Relaxed crystal structures

Sc2Te3 (R-3m), relaxed in r2SCAN+D4:
{"group": "R-3m", "cell": {"a": 4.129, "c": 30.709}, "sites": [["Sc", "6c", 0, 0, 0.3953], ["Te", "3a", 0, 0, 0], ["Te", "6c", 0, 0, 0.2217]]}

YCuTe2 (P-3m1), relaxed in r2SCAN+D4:
{"group": "P-3m1", "cell": {"a": 4.326, "c": 14.092}, "sites": [["Cu", "2d", "1/3", "2/3", 0.0643], ["Y", "2c", 0, 0, 0.2658], ["Te", "2d", "1/3", "2/3", 0.8771], ["Te", "2d", "1/3", "2/3", 0.3792]]}

Lu2Te3 (R-3m), relaxed in r2SCAN+D4:
{"group": "R-3m", "cell": {"a": 4.277, "c": 31.506}, "sites": [["Lu", "6c", 0, 0, 0.396], ["Te", "3a", 0, 0, 0], ["Te", "6c", 0, 0, 0.2215]]}

Lu2Te3 (C2/m), relaxed in r2SCAN+D4:
{"group": "C2/m", "cell": {"a": 7.411, "b": 12.836, "c": 14.152, "beta": 100.06}, "sites": [["Lu", "4g", 0, 0.3334, 0], ["Lu", "4i", 0.4241, 0, 0.2653], ["Lu", "8j", 0.4207, 0.3322, 0.2653], ["Te", "4i", 0.7045, 0, 0.1243], ["Te", "8j", 0.7099, 0.3315, 0.1243], ["Te", "4i", 0.1248, 0, 0.3743], ["Te", "8j", 0.126, 0.3334, 0.3774]]}

ThTe2 (Pnma), relaxed in r2SCAN+D4:
{"group": "Pnma", "cell": {"a": 8.241, "b": 4.657, "c": 9.89}, "sites": [["Th", "4c", 0.2449, 0.25, 0.1277], ["Te", "4c", 0.3603, 0.25, 0.4302], ["Te", "4c", 0.4699, 0.25, 0.8392]]}

ThTe2 (P-62m), relaxed in r2SCAN+D4:
{"group": "P-62m", "cell": {"a": 8.436, "c": 4.584}, "sites": [["Th", "1b", 0, 0, 0.5], ["Th", "2c", "1/3", "2/3", 0], ["Te", "3f", 0.2625, 0, 0], ["Te", "3g", 0.6003, 0, 0.5]]}

Ho2Te3 (C2/m), relaxed in r2SCAN+D4:
{"group": "C2/m", "cell": {"a": 7.516, "b": 13.018, "c": 14.236, "beta": 100.14}, "sites": [["Ho", "4g", 0, 0.3334, 0], ["Ho", "4i", 0.4239, 0, 0.2664], ["Ho", "8j", 0.4214, 0.3324, 0.2665], ["Te", "4i", 0.7052, 0, 0.1248], ["Te", "8j", 0.7098, 0.3318, 0.1248], ["Te", "4i", 0.1254, 0, 0.3762], ["Te", "8j", 0.1264, 0.3334, 0.3787]]}

Lu2Te3 (C2/m), relaxed in r2SCAN+rVV10:
{"group": "C2/m", "cell": {"a": 7.385, "b": 12.791, "c": 14.046, "beta": 100.1}, "sites": [["Lu", "4g", 0, 0.3334, 0], ["Lu", "4i", 0.4246, 0, 0.2665], ["Lu", "8j", 0.4211, 0.3321, 0.2666], ["Te", "4i", 0.7062, 0, 0.1248], ["Te", "8j", 0.7093, 0.3323, 0.1248], ["Te", "4i", 0.1257, 0, 0.3771], ["Te", "8j", 0.1268, 0.3334, 0.3801]]}
